Relaxed structures from a DFT study of interstitial H in amorphous In-Ga-Zn oxide (In:Ga:Zn = 2:1:1)

They can include metastable forms and reference structures, such as a clean host or a free molecule. Learned potentials proposed many of the starting structures, and made any amorphous part.

A periodic cell (Ga18HIn36O99Zn18, charge +1), relaxed in HSE06:
172
Lattice="12.9428 0 0 0 12.9428 0 0 0 12.9428" pbc="T T T"
O 8.708 11.647 0.036
O 1.803 2.676 0.164
O 9.165 3.994 0.153
O 6.98 8.914 0.18
O 2.964 5.614 0.317
O 2.44 12.547 0.431
In 12.306 9.375 0.542
O 10.044 0.984 0.632
O 9.966 8.693 0.733
In 3.607 1.373 0.806
Zn 6.992 7.15 0.847
Zn 5.465 10.102 0.759
O 12.214 2.962 0.88
Zn 8.477 9.951 0.945
In 1.002 6.469 1.024
In 5.146 4.839 1.112
H 2.988 5.131 1.183
O 3.636 9.514 1.273
O 11.2 11.269 1.263
O 6.063 11.787 1.417
Zn 2.606 11.21 1.789
Ga 0.868 2.921 1.912
Ga 8.787 4.566 1.915
Zn 9.36 12.375 1.925
In 7.097 2.05 2.027
O 12.432 7.774 1.986
O 0.798 10.345 2.042
O 10.729 5.234 2.076
O 5.478 6.804 2.053
In 10.815 2.075 2.172
O 6.811 4.193 2.245
O 8.284 6.393 2.199
O 5.061 1.829 2.338
O 0.915 4.755 2.304
In 10.259 7.28 2.253
O 3.669 4.698 2.623
O 2.354 2.047 2.674
Ga 12.344 11.574 2.652
O 9.02 2.929 2.787
O 2.229 7.11 2.825
O 8.436 10.651 2.837
O 7.802 0.328 2.943
In 4.139 8.166 2.966
O 0.314 0.11 3.133
Ga 6.759 11.601 3.093
In 0.979 8.75 3.303
O 10.559 0.348 3.403
Zn 12.075 4.654 3.404
O 5.447 9.824 3.419
O 3.082 12.133 3.424
O 12.383 2.733 3.469
Ga 2.095 5.37 3.603
In 6.517 5.875 3.686
Ga 1.999 0.599 3.767
In 4.217 3.082 3.785
O 11.659 10.52 3.97
O 10.143 7.81 4.274
In 9.632 10.097 4.52
O 2.811 9.245 4.593
In 8.872 0.929 4.656
O 0.124 5.731 4.66
O 5.069 7.18 4.674
In 12.147 0.985 4.809
In 4.154 10.979 4.811
O 6.043 12.088 4.759
Zn 6.182 8.766 4.926
O 5.487 4.456 4.996
O 2.687 4.451 5.056
O 0.237 8.625 5.139
O 7.924 5.596 5.248
Zn 11.75 7.307 5.178
O 7.295 2.247 5.257
O 1.311 1.391 5.361
O 4.098 1.833 5.414
O 7.95 9.183 5.444
Zn 5.821 0.958 5.506
O 8.811 11.944 5.63
Zn 8.762 7.365 5.689
Ga 12.471 10.363 5.747
O 10.439 1.687 5.798
Ga 7.086 3.983 5.871
O 12.65 12.204 6.028
In 4.15 5.817 6.17
Ga 2.09 8.661 6.272
O 2.179 6.784 6.422
O 5.407 9.919 6.359
O 10.807 9.873 6.375
O 3.128 11.946 6.352
In 2.499 2.823 6.464
Ga 0.63 5.706 6.466
Zn 1.416 12.739 6.621
In 7.16 11.022 6.653
O 12.076 6.72 7.012
O 0.824 9.803 7.143
Zn 10.154 11.508 7.08
O 5.935 12.899 7.382
O 0.92 4.201 7.518
O 5.341 6.952 7.507
Ga 9.997 1.666 7.569
O 3.68 4.244 7.62
O 8.812 7.591 7.638
O 6.871 4.336 7.694
Ga 4.073 12.758 7.686
Ga 5.014 8.791 7.823
O 3.206 8.971 7.8
O 2.683 1.18 7.914
Zn 12.566 8.373 7.932
O 8.201 1.78 8.052
O 10.451 0.02 8.212
O 10.454 3.284 8.233
O 8.63 10.763 8.235
In 7.237 6.408 8.279
Zn 5.221 3.63 8.613
Ga 6.833 0.851 8.823
Zn 10.596 6.491 8.765
Ga 9.123 9.064 8.786
Zn 8.563 3.615 8.861
Zn 2.29 4.796 8.909
O 6.369 9.263 8.899
O 12.932 1.671 8.993
O 10.919 8.58 9.018
In 2.076 10.296 8.989
O 3.837 11.575 9.018
In 12.218 3.714 9.168
O 8.966 5.503 9.322
O 5.437 1.876 9.397
O 0.376 11.49 9.368
Ga 1.767 1.499 9.492
O 12.233 5.745 9.567
O 0.792 8.574 9.607
In 11.875 0.039 9.714
Zn 9.051 12.152 9.8
O 6.684 6.741 10.238
O 1.615 3.219 10.269
In 12.198 9.889 10.324
O 7.294 12.783 10.279
O 4.676 4.24 10.462
O 2.482 5.894 10.48
O 10.656 11.246 10.541
O 8.678 8.835 10.639
O 7.75 3.339 10.735
O 2.303 0.405 10.809
O 10.048 0.754 10.809
In 0.503 6.88 10.847
In 4.787 6.233 10.91
In 6.512 9.038 10.931
In 4.107 12.113 10.969
O 11.382 3.354 11.175
O 2.545 10.674 11.186
In 8.031 5.373 11.284
In 5.839 2.511 11.407
O 4.554 8.169 11.382
O 11.703 8.322 11.69
O 12.681 0.351 11.774
In 2.804 4.074 11.77
Ga 9.89 8.113 11.838
O 5.615 10.834 11.759
Ga 1.291 12.122 11.9
In 9.18 2.184 11.966
In 0.061 2.353 11.975
O 4.934 0.657 12.133
O 9.661 6.337 12.128
O 0.018 10.772 12.137
In 2.962 9.011 12.288
O 0.044 5.517 12.426
In 10.756 12.296 12.396
In 6.855 12.499 12.459
O 6.311 5.706 12.563
O 1.241 8.044 12.641
In 11.092 4.815 12.721
O 7.286 1.659 12.895
O 4.465 3.226 12.888

A periodic cell (Ga18HIn36O99Zn18, charge +1), relaxed in r2SCAN:
172
Lattice="12.9428 0 0 0 12.9428 0 0 0 12.9428" pbc="T T T"
O 8.769 11.625 0.045
O 2.026 2.765 0.124
O 9.126 4.082 0.075
O 7 8.907 0.132
O 2.44 12.579 0.48
O 10.044 1.006 0.647
In 12.364 9.34 0.562
O 10.008 8.745 0.711
Zn 5.485 10.093 0.688
In 3.744 1.299 0.761
H 2.043 3.449 0.813
Zn 7.003 7.157 0.828
In 1.381 6.276 0.893
Zn 8.469 9.936 0.949
In 4.972 4.897 1.005
O 12.443 2.552 1.132
O 3.654 9.523 1.229
O 11.248 11.316 1.314
O 6.071 11.772 1.382
Ga 8.724 4.59 1.831
Zn 2.614 11.19 1.792
O 10.753 5.216 1.943
Zn 9.392 12.339 1.945
In 7.116 2.054 1.995
O 5.466 6.828 2.006
O 12.44 7.717 1.97
O 6.746 4.205 2.143
O 0.831 10.315 2.091
O 8.298 6.412 2.176
In 10.291 7.29 2.22
O 5.089 1.708 2.347
In 10.749 2.064 2.252
O 0.981 4.594 2.304
Ga 0.709 2.675 2.491
O 3.769 4.618 2.668
Ga 12.411 11.582 2.697
O 2.373 2 2.836
O 8.979 2.995 2.763
O 2.273 7.026 2.755
O 8.425 10.626 2.84
O 7.817 0.31 2.927
In 4.146 8.182 2.93
Ga 6.732 11.59 3.079
O 0.349 0.147 3.25
Zn 12.053 4.773 3.31
In 0.933 8.621 3.294
O 5.459 9.809 3.406
O 3.094 12.07 3.446
O 10.542 0.334 3.468
Ga 2.234 5.267 3.497
In 6.487 5.82 3.613
O 12.236 2.816 3.73
In 4.291 2.984 3.79
Ga 2.083 0.526 3.969
O 11.686 10.522 4.004
O 10.098 7.822 4.253
In 9.612 10.071 4.531
O 12.922 5.805 4.633
O 5.064 7.146 4.64
O 2.798 9.138 4.595
In 8.812 0.846 4.718
O 6.008 12.077 4.733
In 4.138 10.926 4.845
In 12.095 0.933 4.932
Zn 6.196 8.732 4.893
O 5.488 4.398 4.985
O 2.614 4.492 5.086
O 7.244 2.218 5.22
O 7.914 5.566 5.199
Zn 11.651 7.334 5.241
O 0.236 8.56 5.173
O 4.031 1.738 5.413
Zn 5.803 0.904 5.503
O 1.26 1.365 5.478
O 7.931 9.139 5.496
Zn 8.725 7.315 5.667
O 8.779 11.874 5.676
O 10.37 1.676 5.846
Ga 12.472 10.319 5.77
Ga 7.1 3.957 5.859
In 4.186 5.794 6.1
O 12.576 12.164 6.149
Ga 2.055 8.59 6.284
O 5.365 9.881 6.31
O 3.038 11.962 6.342
Ga 0.529 5.642 6.384
O 10.796 9.812 6.385
In 2.469 2.825 6.503
O 2.109 6.698 6.643
In 7.148 10.904 6.795
Zn 1.317 12.739 6.822
O 12.018 6.679 7.058
Zn 10.2 11.498 7.067
O 0.82 9.775 7.159
O 5.933 12.869 7.368
O 0.902 4.206 7.513
O 5.348 6.939 7.48
Ga 10.003 1.661 7.629
O 3.706 4.262 7.564
O 8.882 7.552 7.623
Ga 4.056 12.765 7.646
O 6.883 4.335 7.674
Ga 5.004 8.764 7.792
O 3.2 8.925 7.782
O 2.71 1.191 7.963
O 8.188 1.8 8.012
Zn 12.607 8.321 7.956
O 10.431 12.936 8.236
In 7.245 6.412 8.276
O 8.715 10.746 8.264
O 10.496 3.245 8.355
Zn 2.332 5.312 8.504
Zn 5.227 3.645 8.586
Zn 10.591 6.438 8.716
Ga 9.226 9.043 8.747
Ga 6.84 0.848 8.793
O 0.021 1.6 8.825
O 6.41 9.363 8.755
Zn 8.567 3.615 8.851
O 10.992 8.564 9.041
In 2.114 10.283 8.973
O 3.882 11.533 8.956
In 12.32 3.675 9.227
O 8.95 5.496 9.318
O 0.441 11.532 9.347
O 5.443 1.882 9.37
Ga 1.736 1.467 9.525
O 0.842 8.574 9.62
In 11.891 0.052 9.718
O 12.14 5.702 9.676
Zn 9.089 12.126 9.809
O 6.685 6.832 10.231
O 7.319 12.765 10.235
O 2.412 5.928 10.26
In 12.26 9.902 10.331
O 1.38 3.116 10.416
O 4.749 4.313 10.393
O 8.719 8.888 10.59
O 10.708 11.239 10.568
O 7.786 3.331 10.697
O 2.395 0.435 10.84
O 10.078 0.735 10.811
In 0.497 6.86 10.846
In 6.559 9.058 10.83
In 4.189 12.097 10.895
In 4.779 6.302 11.022
O 4.525 8.299 11.172
O 2.573 10.716 11.178
O 11.338 3.316 11.333
In 8.02 5.386 11.279
In 5.917 2.499 11.38
In 2.895 4.107 11.485
O 11.754 8.301 11.689
O 5.691 10.827 11.706
O 12.751 0.388 11.751
Ga 9.919 8.197 11.807
In 9.269 2.232 11.947
Ga 1.347 12.143 11.906
O 5.02 0.605 12.093
In 0.1 2.401 12.12
O 9.649 6.426 12.086
In 2.963 9.011 12.241
O 0.07 10.777 12.167
O 0.16 5.378 12.432
In 10.82 12.316 12.427
In 6.934 12.491 12.438
In 11.075 4.979 12.634
O 6.338 5.728 12.551
O 1.269 7.994 12.656
O 4.534 3.158 12.81
O 7.354 1.652 12.869
O 3.272 5.717 12.853

A periodic cell (Ga18HIn36O99Zn18, charge +1), relaxed in HSE06:
172
Lattice="12.9428 0 0 0 12.9428 0 0 0 12.9428" pbc="T T T"
O 2.041 2.748 0.103
O 9.155 4.069 0.077
O 8.759 11.642 0.058
O 6.991 8.909 0.155
O 2.47 12.566 0.462
In 12.362 9.333 0.57
O 10.05 1.014 0.651
In 3.763 1.292 0.727
O 9.977 8.719 0.718
Zn 5.481 10.101 0.703
H 2.078 3.419 0.796
Zn 6.992 7.151 0.838
In 1.417 6.25 0.871
In 4.99 4.869 0.991
Zn 8.468 9.946 0.955
O 12.449 2.572 1.123
O 3.652 9.514 1.231
O 11.257 11.307 1.297
O 6.083 11.777 1.388
Ga 8.738 4.594 1.822
Zn 2.611 11.187 1.794
O 10.756 5.235 1.942
In 7.124 2.06 1.975
O 5.455 6.805 2.009
O 12.417 7.757 1.992
Zn 9.387 12.36 1.953
O 6.755 4.196 2.132
O 0.831 10.306 2.113
In 10.758 2.077 2.24
O 8.3 6.402 2.175
In 10.286 7.294 2.234
O 5.093 1.718 2.315
O 0.989 4.612 2.311
Ga 0.71 2.704 2.482
O 3.782 4.585 2.643
O 8.989 2.999 2.744
O 2.282 7.021 2.739
Ga 12.409 11.564 2.688
O 2.362 2.008 2.818
O 8.429 10.657 2.848
O 7.812 0.343 2.942
In 4.152 8.174 2.929
Ga 6.749 11.626 3.082
O 0.328 0.143 3.227
Zn 12.051 4.78 3.32
In 0.943 8.605 3.291
O 5.428 9.803 3.417
O 10.533 0.371 3.464
Ga 2.275 5.263 3.472
O 3.077 12.067 3.454
In 6.487 5.807 3.6
O 12.236 2.818 3.713
In 4.306 2.969 3.772
Ga 2.055 0.529 3.918
O 11.655 10.56 4.012
O 10.089 7.839 4.254
In 9.612 10.081 4.531
O 5.069 7.134 4.629
O 2.8 9.124 4.606
In 8.828 0.872 4.721
O 12.869 5.816 4.661
O 6.01 12.076 4.735
In 4.138 10.922 4.838
In 12.1 0.933 4.914
Zn 6.173 8.737 4.904
O 5.494 4.397 4.963
O 2.628 4.526 5.075
O 7.266 2.223 5.246
O 7.903 5.576 5.182
Zn 11.65 7.361 5.245
O 0.231 8.593 5.156
O 1.278 1.388 5.437
O 4.061 1.784 5.422
Zn 5.813 0.913 5.52
O 7.922 9.165 5.467
Zn 8.709 7.333 5.665
O 8.778 11.896 5.668
Ga 7.1 3.971 5.849
Ga 12.472 10.341 5.762
O 10.393 1.648 5.864
In 4.196 5.792 6.087
O 12.624 12.179 6.114
Ga 2.048 8.595 6.294
O 5.375 9.894 6.332
O 3.076 11.971 6.33
Ga 0.502 5.658 6.398
O 10.803 9.833 6.382
In 2.479 2.846 6.483
O 2.088 6.706 6.655
In 7.154 10.928 6.74
Zn 1.363 12.767 6.759
O 12.001 6.703 7.07
Zn 10.166 11.489 7.083
O 0.811 9.775 7.16
O 5.931 12.877 7.38
O 0.901 4.208 7.496
O 3.706 4.275 7.548
O 5.342 6.945 7.459
Ga 10.021 1.647 7.645
O 8.818 7.575 7.621
O 6.884 4.346 7.662
Ga 4.06 12.762 7.656
Ga 4.997 8.767 7.802
O 3.193 8.939 7.79
O 2.702 1.197 7.947
O 8.209 1.79 8.029
Zn 12.564 8.356 7.961
In 7.224 6.414 8.281
O 8.671 10.737 8.255
O 10.443 12.921 8.255
O 10.511 3.232 8.362
Zn 2.329 5.342 8.478
Zn 5.225 3.659 8.579
Zn 10.599 6.438 8.736
Ga 6.85 0.851 8.797
Zn 8.579 3.616 8.847
Ga 9.174 9.036 8.766
O 6.376 9.316 8.814
O 0.01 1.591 8.865
In 2.09 10.273 8.984
O 3.847 11.545 8.966
O 10.948 8.567 9.056
In 12.322 3.664 9.242
O 8.944 5.502 9.3
O 5.467 1.901 9.37
O 0.42 11.498 9.388
Ga 1.736 1.452 9.518
O 0.81 8.568 9.627
In 11.896 0.033 9.739
O 12.157 5.686 9.673
Zn 9.095 12.128 9.815
O 6.68 6.798 10.237
O 7.331 12.777 10.241
O 2.394 5.912 10.257
O 1.391 3.09 10.424
O 4.741 4.321 10.389
In 12.244 9.89 10.361
O 8.696 8.878 10.615
O 10.707 11.239 10.599
O 7.798 3.336 10.709
O 2.382 0.402 10.824
O 10.092 0.74 10.829
In 0.5 6.849 10.842
In 6.541 9.042 10.864
In 4.179 12.075 10.902
In 4.796 6.282 11.048
O 2.585 10.687 11.176
O 11.371 3.313 11.341
In 8.027 5.384 11.264
O 4.537 8.261 11.251
In 5.931 2.491 11.368
In 2.898 4.097 11.459
O 11.741 8.306 11.71
O 5.689 10.828 11.713
O 12.75 0.364 11.773
Ga 9.909 8.181 11.819
Ga 1.349 12.121 11.903
In 9.27 2.228 11.952
O 5.024 0.596 12.067
In 0.108 2.371 12.12
O 9.663 6.402 12.053
O 0.105 10.739 12.18
In 2.957 9.004 12.255
O 0.147 5.406 12.442
In 10.802 12.324 12.438
In 6.929 12.485 12.431
In 11.083 4.971 12.635
O 6.356 5.714 12.556
O 1.284 7.966 12.657
O 4.55 3.146 12.785
O 3.282 5.673 12.847
O 7.355 1.643 12.861

A periodic cell (Ga18HIn36O99Zn18, charge +1), relaxed in r2SCAN:
172
Lattice="12.9428 0 0 0 12.9428 0 0 0 12.9428" pbc="T T T"
O 4.46 3.18 0.006
O 1.81 2.653 0.189
O 9.166 3.984 0.164
O 6.976 8.853 0.18
O 2.422 12.531 0.44
In 12.35 9.299 0.51
O 10.051 0.95 0.596
O 9.996 8.691 0.7
Zn 5.484 10.093 0.717
In 3.621 1.339 0.822
O 12.218 2.977 0.866
In 1.344 6.349 0.918
Zn 7.007 7.09 0.861
Zn 8.478 9.903 0.915
In 4.855 4.957 1.128
O 3.665 9.525 1.266
O 11.192 11.267 1.278
O 6.098 11.773 1.384
Zn 2.618 11.194 1.794
In 7.114 1.855 1.886
Ga 0.893 2.902 1.914
Ga 8.874 4.538 1.936
Zn 9.416 12.29 1.918
O 12.432 7.707 1.954
O 0.824 10.313 2.007
In 10.839 2.03 2.141
O 10.743 5.192 2.086
O 5.484 6.854 2.096
O 8.289 6.326 2.224
In 10.289 7.269 2.23
O 0.958 4.741 2.273
O 5.107 1.769 2.376
O 6.756 4.124 2.475
Ga 12.388 11.542 2.628
O 2.387 2.035 2.705
O 8.98 2.852 2.736
O 3.69 4.73 2.784
O 2.259 7.095 2.801
O 8.442 10.573 2.813
O 7.847 0.235 2.923
In 4.124 8.222 2.994
O 0.339 0.087 3.135
Ga 6.756 11.526 3.082
H 6.836 3.658 3.332
In 0.916 8.679 3.261
O 10.577 0.332 3.403
O 12.409 2.723 3.449
Zn 12.121 4.654 3.366
O 5.493 9.858 3.441
O 3.122 12.134 3.411
Ga 2.08 5.357 3.634
Ga 2.017 0.576 3.794
In 4.209 3.042 3.81
In 6.5 6.009 3.754
O 11.708 10.475 3.949
O 10.135 7.791 4.268
In 9.653 10.067 4.495
In 8.871 0.958 4.62
O 0.157 5.731 4.624
O 2.81 9.259 4.569
O 5.032 7.247 4.732
In 12.144 0.973 4.811
In 4.159 10.994 4.84
O 6.074 12.1 4.761
O 5.49 4.484 5.025
Zn 6.203 8.784 4.961
O 2.625 4.429 5.118
O 0.251 8.578 5.141
O 7.268 2.328 5.163
Zn 11.728 7.295 5.186
O 7.941 5.603 5.252
O 1.3 1.35 5.383
O 4.095 1.789 5.435
Zn 5.848 0.976 5.491
O 7.969 9.174 5.472
O 8.854 11.957 5.59
Zn 8.778 7.349 5.724
Ga 12.485 10.334 5.735
O 10.43 1.748 5.77
Ga 7.074 4.029 5.944
O 12.598 12.187 6.058
In 4.128 5.792 6.193
Ga 2.095 8.652 6.245
Ga 0.639 5.681 6.44
O 2.176 6.776 6.429
O 10.808 9.849 6.356
O 5.42 9.945 6.386
O 3.091 11.934 6.374
In 2.479 2.787 6.487
In 7.184 11.072 6.612
Zn 1.366 12.704 6.678
O 12.082 6.689 6.996
Zn 10.199 11.516 7.036
O 0.831 9.799 7.126
O 5.934 12.926 7.352
Ga 9.964 1.703 7.541
O 0.888 4.185 7.523
O 5.317 6.919 7.524
O 3.669 4.203 7.637
O 8.87 7.541 7.66
Ga 4.075 12.765 7.681
O 6.856 4.384 7.753
Ga 5.029 8.764 7.813
O 3.224 8.969 7.768
O 2.673 1.157 7.931
Zn 12.591 8.332 7.917
O 8.156 1.827 7.981
O 10.413 0.043 8.165
O 10.41 3.314 8.241
O 8.642 10.768 8.199
In 7.191 6.516 8.424
Zn 5.212 3.655 8.659
Ga 6.826 0.88 8.802
Zn 2.265 4.832 8.848
Zn 10.534 6.5 8.771
O 6.497 9.025 8.846
Ga 9.141 9.073 8.756
O 12.921 1.667 8.912
Zn 8.528 3.665 8.866
O 10.944 8.596 8.981
In 2.101 10.296 8.962
O 3.9 11.542 9.001
In 12.203 3.721 9.156
O 0.403 11.518 9.327
O 5.417 1.874 9.403
O 8.917 5.538 9.409
Ga 1.737 1.491 9.495
O 12.148 5.751 9.587
O 0.817 8.577 9.58
In 11.861 0.042 9.663
Zn 9.05 12.14 9.741
O 7.286 12.745 10.212
O 1.522 3.195 10.311
In 12.21 9.886 10.278
O 2.417 5.906 10.367
O 6.615 6.691 10.422
O 4.649 4.228 10.499
O 10.652 11.226 10.473
O 8.705 8.802 10.614
O 7.755 3.311 10.721
O 2.319 0.421 10.815
O 10.048 0.717 10.759
In 0.492 6.869 10.82
In 6.529 8.959 10.926
In 4.121 12.117 10.954
In 4.641 6.233 11.066
O 11.321 3.334 11.182
O 4.502 8.247 11.246
O 2.52 10.703 11.174
In 5.827 2.527 11.425
In 8.026 5.323 11.391
O 11.733 8.275 11.636
O 12.684 0.356 11.736
O 5.64 10.793 11.718
In 2.786 4.053 11.77
Ga 9.915 8.083 11.811
In 9.26 2.202 11.906
Ga 1.284 12.125 11.89
In 0.071 2.365 11.956
O 4.962 0.627 12.147
O 12.911 10.783 12.124
O 9.697 6.321 12.194
In 2.961 9.034 12.275
O 0.174 5.433 12.401
In 10.782 12.245 12.362
In 6.899 12.446 12.378
In 11.159 4.824 12.737
O 1.242 8.048 12.657
O 7.338 1.609 12.8
O 6.368 5.55 12.75
O 3.265 5.797 12.921
O 8.737 11.586 12.938

A periodic cell (Ga18HIn36O99Zn18, charge +1), relaxed in HSE06:
172
Lattice="12.9428 0 0 0 12.9428 0 0 0 12.9428" pbc="T T T"
O 3.137 5.828 0.012
O 8.734 11.588 0.008
O 1.877 2.716 0.098
O 9.34 3.917 0.101
O 6.782 5.318 0.177
O 6.97 8.798 0.237
O 2.435 12.525 0.387
In 12.388 9.297 0.521
O 10.067 0.925 0.601
In 3.606 1.376 0.716
O 12.287 2.939 0.816
O 9.948 8.636 0.763
Zn 5.494 10.063 0.767
In 4.865 5.125 0.904
In 1.269 6.377 0.927
Zn 8.479 9.917 0.946
Zn 7.14 7.064 0.991
O 3.669 9.475 1.24
O 11.202 11.239 1.281
O 6.134 11.735 1.395
Zn 2.612 11.181 1.744
In 7.124 1.919 1.845
Ga 0.931 2.917 1.84
Ga 9.01 4.581 1.819
Zn 9.425 12.327 1.923
O 10.841 5.222 2.002
O 12.483 7.709 1.959
O 0.834 10.27 2.048
In 10.862 2.062 2.089
O 5.517 6.849 2.147
O 5.112 1.625 2.214
O 1.033 4.737 2.297
In 10.338 7.251 2.285
O 8.35 6.237 2.351
O 2.405 2.037 2.597
O 8.995 2.921 2.633
Ga 12.404 11.516 2.621
O 3.931 4.667 2.713
O 2.319 7.063 2.806
O 8.448 10.642 2.838
O 7.827 0.322 2.945
O 6.626 3.846 2.919
In 4.14 8.208 3.024
O 0.329 0.084 3.092
Ga 6.79 11.609 3.092
In 0.953 8.628 3.301
O 10.555 0.4 3.387
O 12.407 2.717 3.407
Zn 12.16 4.638 3.382
O 3.086 12.101 3.389
Ga 2.36 5.269 3.462
O 5.445 9.831 3.469
H 7.194 3.483 3.627
Ga 2.024 0.598 3.68
In 4.546 2.985 3.676
In 6.39 5.861 3.799
O 11.667 10.542 3.97
O 10.089 7.863 4.274
In 9.646 10.088 4.507
In 8.89 0.97 4.634
O 2.803 9.229 4.597
O 12.777 5.802 4.702
In 12.155 0.991 4.763
O 5.022 7.208 4.83
In 4.144 10.987 4.808
O 6.07 12.082 4.772
Zn 6.176 8.78 4.979
O 2.528 4.572 5.108
O 0.22 8.637 5.148
O 7.298 2.359 5.246
O 5.389 4.491 5.23
O 1.347 1.381 5.285
O 4.154 1.815 5.301
O 7.847 5.631 5.316
Zn 11.654 7.356 5.253
O 7.945 9.213 5.464
Zn 5.882 0.964 5.551
O 8.833 11.981 5.608
Zn 8.718 7.368 5.719
Ga 12.478 10.395 5.728
O 10.446 1.721 5.781
Ga 7.028 4.061 6.036
O 12.653 12.24 6.014
In 2.547 2.799 6.32
In 4.015 5.822 6.273
Ga 2.048 8.674 6.277
O 3.137 11.928 6.348
Ga 0.542 5.704 6.404
O 5.421 9.918 6.441
O 10.816 9.893 6.369
O 2.083 6.812 6.503
In 7.181 11.057 6.591
Zn 1.432 12.758 6.577
O 12.022 6.757 7.081
O 0.815 9.849 7.139
Zn 10.148 11.517 7.075
O 0.761 4.175 7.447
O 5.92 12.925 7.375
Ga 9.943 1.691 7.541
O 3.586 4.152 7.614
O 8.791 7.573 7.668
Ga 4.069 12.728 7.698
O 6.837 4.427 7.836
O 3.19 8.996 7.806
O 2.692 1.159 7.855
O 5.048 6.831 7.946
Zn 12.531 8.423 7.916
Ga 4.987 8.822 7.899
O 8.144 1.815 8.008
O 10.425 0.048 8.185
O 10.37 3.311 8.222
O 8.589 10.764 8.217
In 7.206 6.535 8.523
Zn 5.156 3.641 8.642
Ga 6.817 0.874 8.825
Zn 2.092 4.683 8.799
Zn 10.552 6.522 8.755
Ga 9.083 9.076 8.805
Zn 8.522 3.676 8.89
O 6.49 8.917 8.903
O 0.004 1.682 8.966
O 10.886 8.625 9.016
In 2.055 10.303 9.004
O 3.884 11.521 9.021
In 12.16 3.716 9.1
Ga 1.791 1.494 9.443
O 5.423 1.894 9.418
O 8.917 5.564 9.439
O 0.375 11.506 9.404
O 12.116 5.725 9.634
O 0.757 8.605 9.593
In 11.87 0.061 9.682
Zn 9.05 12.153 9.769
In 4.436 6.429 10.114
O 1.667 3.205 10.247
O 2.349 5.953 10.192
O 7.282 12.748 10.232
In 12.163 9.892 10.319
O 4.651 4.371 10.423
O 6.557 6.635 10.523
O 10.633 11.24 10.504
O 7.767 3.305 10.739
O 8.665 8.778 10.665
O 2.32 0.386 10.758
O 10.067 0.721 10.767
In 0.457 6.895 10.794
O 4.424 8.245 11.042
In 6.501 8.881 11.007
In 4.105 12.067 10.986
O 11.436 3.307 11.116
O 2.517 10.659 11.197
In 5.856 2.527 11.408
In 8.009 5.307 11.417
O 12.698 0.36 11.739
In 2.87 4.17 11.694
O 11.696 8.295 11.679
O 5.638 10.749 11.748
In 9.256 2.158 11.909
In 0.158 2.357 11.897
Ga 9.887 8.067 11.865
Ga 1.275 12.107 11.851
O 4.968 0.616 12.104
O 12.89 10.792 12.145
O 9.694 6.297 12.19
In 2.991 8.952 12.254
O 0.189 5.471 12.365
In 10.805 12.236 12.38
In 6.888 12.425 12.391
In 11.209 4.823 12.602
O 1.229 8.062 12.635
O 7.348 1.588 12.782
O 4.517 3.245 12.858
